Relaxed structures from a DFT study of SiH3CH3 adsorbed on Si-terminated IrSi(011) (axes b < a < c)

They can include metastable forms and reference structures, such as a clean host or a free molecule. Learned potentials proposed many of the starting structures, and made any amorphous part.

A slab (CH6Ir48Si49), relaxed in rev-vdW-DF2 with the first 48 atoms held:
104
Lattice="13.176 0 0 -5.5698 11.9409 0 0 0 25" pbc="T T F"
Si 6.923 2.416 6
Si -0.296 2.818 6
Si 2.237 5.401 6
Si 8.194 5.803 6
Si -2.449 8.386 6
Si 3.507 8.788 6
Si 6.04 11.371 6
Si -1.179 11.774 6
Ir 0.398 0.6 6.788
Ir 4.62 2.107 6.788
Ir 8.888 3.585 6.788
Ir -0.066 5.092 6.788
Ir 4.201 6.571 6.788
Ir 8.423 8.078 6.788
Ir -0.485 9.556 6.788
Ir 3.737 11.063 6.788
Ir 6.696 0.194 7.05
Ir 10.963 1.672 7.05
Ir 2.009 3.179 7.05
Ir 6.277 4.657 7.05
Ir -2.677 6.164 7.05
Ir 1.59 7.643 7.05
Ir 5.812 9.15 7.05
Ir -3.096 10.628 7.05
Si 2.703 0.961 7.837
Si 8.66 1.364 7.837
Si 11.193 3.947 7.837
Si 3.973 4.349 7.837
Si 6.506 6.932 7.837
Si -0.713 7.334 7.837
Si 1.82 9.917 7.837
Si 7.777 10.319 7.837
Si 12.434 0.724 8.916
Si 5.215 1.126 8.916
Si 7.747 3.709 8.916
Si 0.528 4.111 8.916
Si 3.061 6.694 8.916
Si 9.018 7.096 8.916
Si -1.625 9.68 8.916
Si 4.331 10.082 8.916
Ir 10.131 0.415 9.704
Ir 1.222 1.894 9.704
Ir 5.444 3.401 9.704
Ir 9.712 4.879 9.704
Ir 0.758 6.386 9.704
Ir 5.025 7.864 9.704
Ir -3.929 9.371 9.704
Ir 0.339 10.849 9.704
Ir 7.525 1.505 9.913
Ir -1.375 2.978 9.912
Ir 2.839 4.49 9.913
Ir 7.114 5.962 9.912
Ir -1.847 7.476 9.913
Ir 2.428 8.949 9.913
Ir 6.641 10.461 9.912
Ir -2.257 11.935 9.905
Si 3.514 2.275 10.747
Si 9.507 2.654 10.747
Si -1.172 5.259 10.748
Si 7.313 8.246 10.742
Si 0.135 8.625 10.747
Si -4.554 11.611 10.74
Si 4.82 5.639 10.75
Si 2.629 11.231 10.75
Si 0.123 2.16 11.885
Si 6.152 2.517 11.885
Si 8.612 5.142 11.882
Si 1.466 5.5 11.884
Si 3.925 8.131 11.885
Si -3.225 8.485 11.889
Si -0.757 11.117 11.88
Si 5.264 11.467 11.883
Ir 6.86 0.305 12.605
Ir 10.994 1.865 12.593
Ir 2.173 3.287 12.599
Ir 6.306 4.856 12.6
Ir -2.513 6.274 12.598
Ir 1.618 7.839 12.595
Ir 5.976 9.255 12.598
Ir -3.065 10.828 12.568
Ir 4.211 1.363 12.81
Ir 8.389 2.9 12.812
Ir -0.474 4.349 12.813
Ir 3.699 5.888 12.813
Ir 8.013 7.332 12.795
Ir -0.99 8.871 12.813
Ir 3.326 10.32 12.814
Ir 7.498 11.848 12.806
Si 9.114 0.662 13.418
Si 1.874 1.067 13.412
Si 4.426 3.647 13.413
Si 10.368 4.059 13.417
Si -0.26 6.634 13.416
Si 5.679 7.048 13.425
Si 8.226 9.621 13.429
Si 0.99 10.031 13.42
H 8.458 9.53 15.384
H -1.963 10.82 15.613
H -3.018 7.977 16.076
Si -3.669 9.254 16.478
C -2.496 10.7 16.569
H -3.035 11.634 16.785
H -1.755 10.536 17.366
H 8.704 9.073 17.723

A slab (CH6Ir48Si49), relaxed in rev-vdW-DF2 with the first 48 atoms held:
104
Lattice="13.176 0 0 -5.5698 11.9409 0 0 0 25" pbc="T T F"
Si 6.923 2.416 6
Si -0.296 2.818 6
Si 2.237 5.401 6
Si 8.194 5.803 6
Si -2.449 8.386 6
Si 3.507 8.788 6
Si 6.04 11.371 6
Si -1.179 11.774 6
Ir 0.398 0.6 6.788
Ir 4.62 2.107 6.788
Ir 8.888 3.585 6.788
Ir -0.066 5.092 6.788
Ir 4.201 6.571 6.788
Ir 8.423 8.078 6.788
Ir -0.485 9.556 6.788
Ir 3.737 11.063 6.788
Ir 6.696 0.194 7.05
Ir 10.963 1.672 7.05
Ir 2.009 3.179 7.05
Ir 6.277 4.657 7.05
Ir -2.677 6.164 7.05
Ir 1.59 7.643 7.05
Ir 5.812 9.15 7.05
Ir -3.096 10.628 7.05
Si 2.703 0.961 7.837
Si 8.66 1.364 7.837
Si 11.193 3.947 7.837
Si 3.973 4.349 7.837
Si 6.506 6.932 7.837
Si -0.713 7.334 7.837
Si 1.82 9.917 7.837
Si 7.777 10.319 7.837
Si 12.434 0.724 8.916
Si 5.215 1.126 8.916
Si 7.747 3.709 8.916
Si 0.528 4.111 8.916
Si 3.061 6.694 8.916
Si 9.018 7.096 8.916
Si -1.625 9.68 8.916
Si 4.331 10.082 8.916
Ir 10.131 0.415 9.704
Ir 1.222 1.894 9.704
Ir 5.444 3.401 9.704
Ir 9.712 4.879 9.704
Ir 0.758 6.386 9.704
Ir 5.025 7.864 9.704
Ir -3.929 9.371 9.704
Ir 0.339 10.849 9.704
Ir 7.526 1.505 9.914
Ir -1.376 2.978 9.913
Ir 2.84 4.491 9.914
Ir 7.114 5.963 9.913
Ir -1.849 7.477 9.91
Ir 2.429 8.949 9.907
Ir 6.642 10.461 9.912
Ir -2.258 11.933 9.912
Si 3.515 2.273 10.745
Si -1.175 5.261 10.737
Si 4.82 5.639 10.745
Si 7.314 8.245 10.748
Si 0.136 8.623 10.741
Si 2.63 11.23 10.749
Si -4.553 11.609 10.746
Si 9.506 2.653 10.751
Si 0.119 2.152 11.881
Si 6.153 2.511 11.883
Si 8.605 5.139 11.884
Si 1.459 5.499 11.889
Si 3.922 8.13 11.881
Si -3.23 8.479 11.881
Si -0.76 11.113 11.884
Si 5.266 11.471 11.885
Ir 6.857 0.298 12.602
Ir 10.991 1.868 12.602
Ir 2.17 3.284 12.595
Ir 6.302 4.851 12.594
Ir -2.517 6.264 12.583
Ir 1.616 7.839 12.581
Ir 5.974 9.257 12.6
Ir -3.068 10.818 12.591
Ir 4.21 1.361 12.81
Ir 8.384 2.9 12.815
Ir -0.478 4.344 12.793
Ir 3.694 5.883 12.81
Ir 8.01 7.33 12.81
Ir -0.997 8.861 12.798
Ir 3.326 10.317 12.811
Ir 7.503 11.852 12.811
Si 9.111 0.658 13.415
Si 1.876 1.069 13.415
Si 4.426 3.644 13.41
Si 10.364 4.062 13.425
Si -0.274 6.634 13.43
Si 5.673 7.043 13.417
Si 8.227 9.614 13.416
Si 0.987 10.018 13.42
H -0.172 6.676 15.364
H 1.789 4.323 15.482
H 2.534 5.739 16.27
C 1.759 4.965 16.376
H -1.05 4.766 16.53
Si 0.076 5.74 16.563
H 1.997 4.351 17.259
H -0.033 6.636 17.753

A slab (CH6Ir48Si49), relaxed in rev-vdW-DF2 with the first 48 atoms held:
104
Lattice="13.176 0 0 -5.5698 11.9409 0 0 0 25" pbc="T T F"
Si 6.923 2.416 6
Si -0.296 2.818 6
Si 2.237 5.401 6
Si 8.194 5.803 6
Si -2.449 8.386 6
Si 3.507 8.788 6
Si 6.04 11.371 6
Si -1.179 11.774 6
Ir 0.398 0.6 6.788
Ir 4.62 2.107 6.788
Ir 8.888 3.585 6.788
Ir -0.066 5.092 6.788
Ir 4.201 6.571 6.788
Ir 8.423 8.078 6.788
Ir -0.485 9.556 6.788
Ir 3.737 11.063 6.788
Ir 6.696 0.194 7.05
Ir 10.963 1.672 7.05
Ir 2.009 3.179 7.05
Ir 6.277 4.657 7.05
Ir -2.677 6.164 7.05
Ir 1.59 7.643 7.05
Ir 5.812 9.15 7.05
Ir -3.096 10.628 7.05
Si 2.703 0.961 7.837
Si 8.66 1.364 7.837
Si 11.193 3.947 7.837
Si 3.973 4.349 7.837
Si 6.506 6.932 7.837
Si -0.713 7.334 7.837
Si 1.82 9.917 7.837
Si 7.777 10.319 7.837
Si 12.434 0.724 8.916
Si 5.215 1.126 8.916
Si 7.747 3.709 8.916
Si 0.528 4.111 8.916
Si 3.061 6.694 8.916
Si 9.018 7.096 8.916
Si -1.625 9.68 8.916
Si 4.331 10.082 8.916
Ir 10.131 0.415 9.704
Ir 1.222 1.894 9.704
Ir 5.444 3.401 9.704
Ir 9.712 4.879 9.704
Ir 0.758 6.386 9.704
Ir 5.025 7.864 9.704
Ir -3.929 9.371 9.704
Ir 0.339 10.849 9.704
Ir 7.525 1.506 9.913
Ir -1.375 2.978 9.912
Ir 2.839 4.49 9.914
Ir 7.114 5.963 9.913
Ir -1.847 7.475 9.913
Ir 2.428 8.949 9.914
Ir 6.641 10.462 9.911
Ir -2.258 11.935 9.904
Si 3.514 2.274 10.748
Si 9.507 2.653 10.747
Si -1.172 5.259 10.747
Si 7.313 8.248 10.738
Si 0.133 8.625 10.749
Si 2.629 11.23 10.749
Si -4.553 11.611 10.743
Si 4.821 5.638 10.75
Si 0.125 2.158 11.886
Si 6.152 2.518 11.885
Si 8.612 5.138 11.88
Si 1.466 5.5 11.883
Si 3.923 8.13 11.884
Si -3.223 8.487 11.888
Si -0.759 11.117 11.881
Si 5.265 11.466 11.884
Ir 6.861 0.305 12.602
Ir 10.994 1.865 12.593
Ir 2.173 3.286 12.601
Ir 6.307 4.856 12.602
Ir -2.513 6.273 12.598
Ir 1.618 7.839 12.597
Ir 5.977 9.253 12.596
Ir -3.065 10.832 12.573
Ir 4.212 1.364 12.811
Ir 8.389 2.899 12.813
Ir -0.474 4.348 12.811
Ir 3.699 5.886 12.813
Ir 8.015 7.331 12.788
Ir -0.989 8.872 12.815
Ir 3.327 10.319 12.813
Ir 7.498 11.849 12.808
Si 9.114 0.661 13.418
Si 1.875 1.066 13.42
Si 4.427 3.646 13.414
Si 10.368 4.058 13.418
Si -0.261 6.633 13.415
Si 5.678 7.048 13.422
Si 8.225 9.62 13.425
Si 0.991 10.032 13.419
H 8.456 9.505 15.391
H 8.588 6.445 15.563
H -2.504 8.682 15.819
Si -3.883 8.673 16.382
C 8.556 6.967 16.532
H 7.512 7.01 16.873
H 9.132 6.374 17.26
H -3.94 9.448 17.657

A slab (CH6Ir48Si49), relaxed in rev-vdW-DF2 with the first 48 atoms held:
104
Lattice="13.176 0 0 -5.5698 11.9409 0 0 0 25" pbc="T T F"
Si 6.923 2.416 6
Si -0.296 2.818 6
Si 2.237 5.401 6
Si 8.194 5.803 6
Si -2.449 8.386 6
Si 3.507 8.788 6
Si 6.04 11.371 6
Si -1.179 11.774 6
Ir 0.398 0.6 6.788
Ir 4.62 2.107 6.788
Ir 8.888 3.585 6.788
Ir -0.066 5.092 6.788
Ir 4.201 6.571 6.788
Ir 8.423 8.078 6.788
Ir -0.485 9.556 6.788
Ir 3.737 11.063 6.788
Ir 6.696 0.194 7.05
Ir 10.963 1.672 7.05
Ir 2.009 3.179 7.05
Ir 6.277 4.657 7.05
Ir -2.677 6.164 7.05
Ir 1.59 7.643 7.05
Ir 5.812 9.15 7.05
Ir -3.096 10.628 7.05
Si 2.703 0.961 7.837
Si 8.66 1.364 7.837
Si 11.193 3.947 7.837
Si 3.973 4.349 7.837
Si 6.506 6.932 7.837
Si -0.713 7.334 7.837
Si 1.82 9.917 7.837
Si 7.777 10.319 7.837
Si 12.434 0.724 8.916
Si 5.215 1.126 8.916
Si 7.747 3.709 8.916
Si 0.528 4.111 8.916
Si 3.061 6.694 8.916
Si 9.018 7.096 8.916
Si -1.625 9.68 8.916
Si 4.331 10.082 8.916
Ir 10.131 0.415 9.704
Ir 1.222 1.894 9.704
Ir 5.444 3.401 9.704
Ir 9.712 4.879 9.704
Ir 0.758 6.386 9.704
Ir 5.025 7.864 9.704
Ir -3.929 9.371 9.704
Ir 0.339 10.849 9.704
Ir 7.526 1.505 9.914
Ir -1.375 2.978 9.912
Ir 2.837 4.488 9.911
Ir 7.116 5.964 9.912
Ir -1.848 7.475 9.912
Ir 2.427 8.948 9.911
Ir 6.642 10.463 9.907
Ir -2.259 11.934 9.914
Si 9.509 2.651 10.747
Si -1.172 5.259 10.747
Si 4.82 5.638 10.738
Si 7.315 8.249 10.738
Si 0.133 8.624 10.748
Si 2.632 11.228 10.749
Si -4.551 11.609 10.749
Si 3.514 2.274 10.751
Si 0.122 2.159 11.884
Si 6.149 2.509 11.884
Si 8.61 5.135 11.88
Si 1.46 5.498 11.882
Si 3.924 8.128 11.887
Si -3.221 8.488 11.884
Si -0.764 11.115 11.885
Si 5.268 11.469 11.882
Ir 6.861 0.299 12.598
Ir 10.992 1.866 12.598
Ir 2.176 3.288 12.6
Ir 6.3 4.846 12.586
Ir -2.516 6.271 12.594
Ir 1.619 7.836 12.595
Ir 5.98 9.256 12.581
Ir -3.069 10.819 12.604
Ir 4.212 1.361 12.814
Ir 8.386 2.896 12.812
Ir -0.476 4.348 12.812
Ir 3.699 5.884 12.794
Ir 8.011 7.32 12.791
Ir -0.986 8.87 12.812
Ir 3.329 10.315 12.814
Ir 7.503 11.855 12.81
Si 9.114 0.658 13.419
Si 1.874 1.073 13.414
Si 4.428 3.647 13.425
Si 10.366 4.057 13.416
Si -0.263 6.632 13.416
Si 5.682 7.04 13.428
Si 8.221 9.607 13.418
Si 0.994 10.028 13.417
H 5.599 7.127 15.372
H 7.723 4.88 15.492
H 8.454 6.415 16.022
C 7.748 5.62 16.306
Si 6.044 6.314 16.606
H 4.991 5.272 16.765
H 8.121 5.131 17.219
H 5.997 7.295 17.729

A slab (CH6Ir48Si49), relaxed in rev-vdW-DF2 with the first 48 atoms held:
104
Lattice="13.176 0 0 -5.5698 11.9409 0 0 0 25" pbc="T T F"
Si 6.923 2.416 6
Si -0.296 2.818 6
Si 2.237 5.401 6
Si 8.194 5.803 6
Si -2.449 8.386 6
Si 3.507 8.788 6
Si 6.04 11.371 6
Si -1.179 11.774 6
Ir 0.398 0.6 6.788
Ir 4.62 2.107 6.788
Ir 8.888 3.585 6.788
Ir -0.066 5.092 6.788
Ir 4.201 6.571 6.788
Ir 8.423 8.078 6.788
Ir -0.485 9.556 6.788
Ir 3.737 11.063 6.788
Ir 6.696 0.194 7.05
Ir 10.963 1.672 7.05
Ir 2.009 3.179 7.05
Ir 6.277 4.657 7.05
Ir -2.677 6.164 7.05
Ir 1.59 7.643 7.05
Ir 5.812 9.15 7.05
Ir -3.096 10.628 7.05
Si 2.703 0.961 7.837
Si 8.66 1.364 7.837
Si 11.193 3.947 7.837
Si 3.973 4.349 7.837
Si 6.506 6.932 7.837
Si -0.713 7.334 7.837
Si 1.82 9.917 7.837
Si 7.777 10.319 7.837
Si 12.434 0.724 8.916
Si 5.215 1.126 8.916
Si 7.747 3.709 8.916
Si 0.528 4.111 8.916
Si 3.061 6.694 8.916
Si 9.018 7.096 8.916
Si -1.625 9.68 8.916
Si 4.331 10.082 8.916
Ir 10.131 0.415 9.704
Ir 1.222 1.894 9.704
Ir 5.444 3.401 9.704
Ir 9.712 4.879 9.704
Ir 0.758 6.386 9.704
Ir 5.025 7.864 9.704
Ir -3.929 9.371 9.704
Ir 0.339 10.849 9.704
Ir 7.526 1.505 9.912
Ir -1.376 2.978 9.914
Ir 2.838 4.492 9.911
Ir 7.115 5.964 9.904
Ir -1.847 7.476 9.913
Ir 2.428 8.948 9.912
Ir 6.642 10.461 9.913
Ir -2.259 11.933 9.913
Si 3.51 2.277 10.738
Si 9.506 2.654 10.749
Si -1.174 5.26 10.749
Si 4.82 5.64 10.743
Si 7.317 8.244 10.748
Si 0.134 8.624 10.747
Si 2.632 11.23 10.747
Si -4.553 11.609 10.75
Si 0.12 2.16 11.884
Si 6.15 2.517 11.887
Si 8.614 5.147 11.88
Si 1.461 5.496 11.883
Si 3.928 8.129 11.885
Si -3.221 8.488 11.885
Si -0.761 11.11 11.881
Si 5.269 11.471 11.883
Ir 6.86 0.303 12.597
Ir 10.991 1.869 12.598
Ir 2.174 3.283 12.597
Ir 6.308 4.862 12.573
Ir -2.512 6.276 12.602
Ir 1.621 7.835 12.592
Ir 5.976 9.257 12.601
Ir -3.066 10.826 12.602
Ir 4.212 1.361 12.789
Ir 8.383 2.902 12.815
Ir -0.477 4.349 12.814
Ir 3.695 5.879 12.808
Ir 8.016 7.335 12.812
Ir -0.984 8.87 12.813
Ir 3.33 10.319 12.811
Ir 7.502 11.857 12.813
Si 9.112 0.662 13.414
Si 1.874 1.078 13.421
Si 4.422 3.651 13.425
Si 10.364 4.062 13.419
Si -0.259 6.632 13.418
Si 5.678 7.037 13.42
Si 8.23 9.617 13.414
Si 0.996 10.028 13.417
H 4.658 3.536 15.39
H 4.8 0.478 15.555
H 6.874 2.72 15.843
Si 5.487 2.706 16.389
C 4.75 0.998 16.525
H 3.698 1.042 16.843
H 5.31 0.404 17.262
H 5.412 3.477 17.664
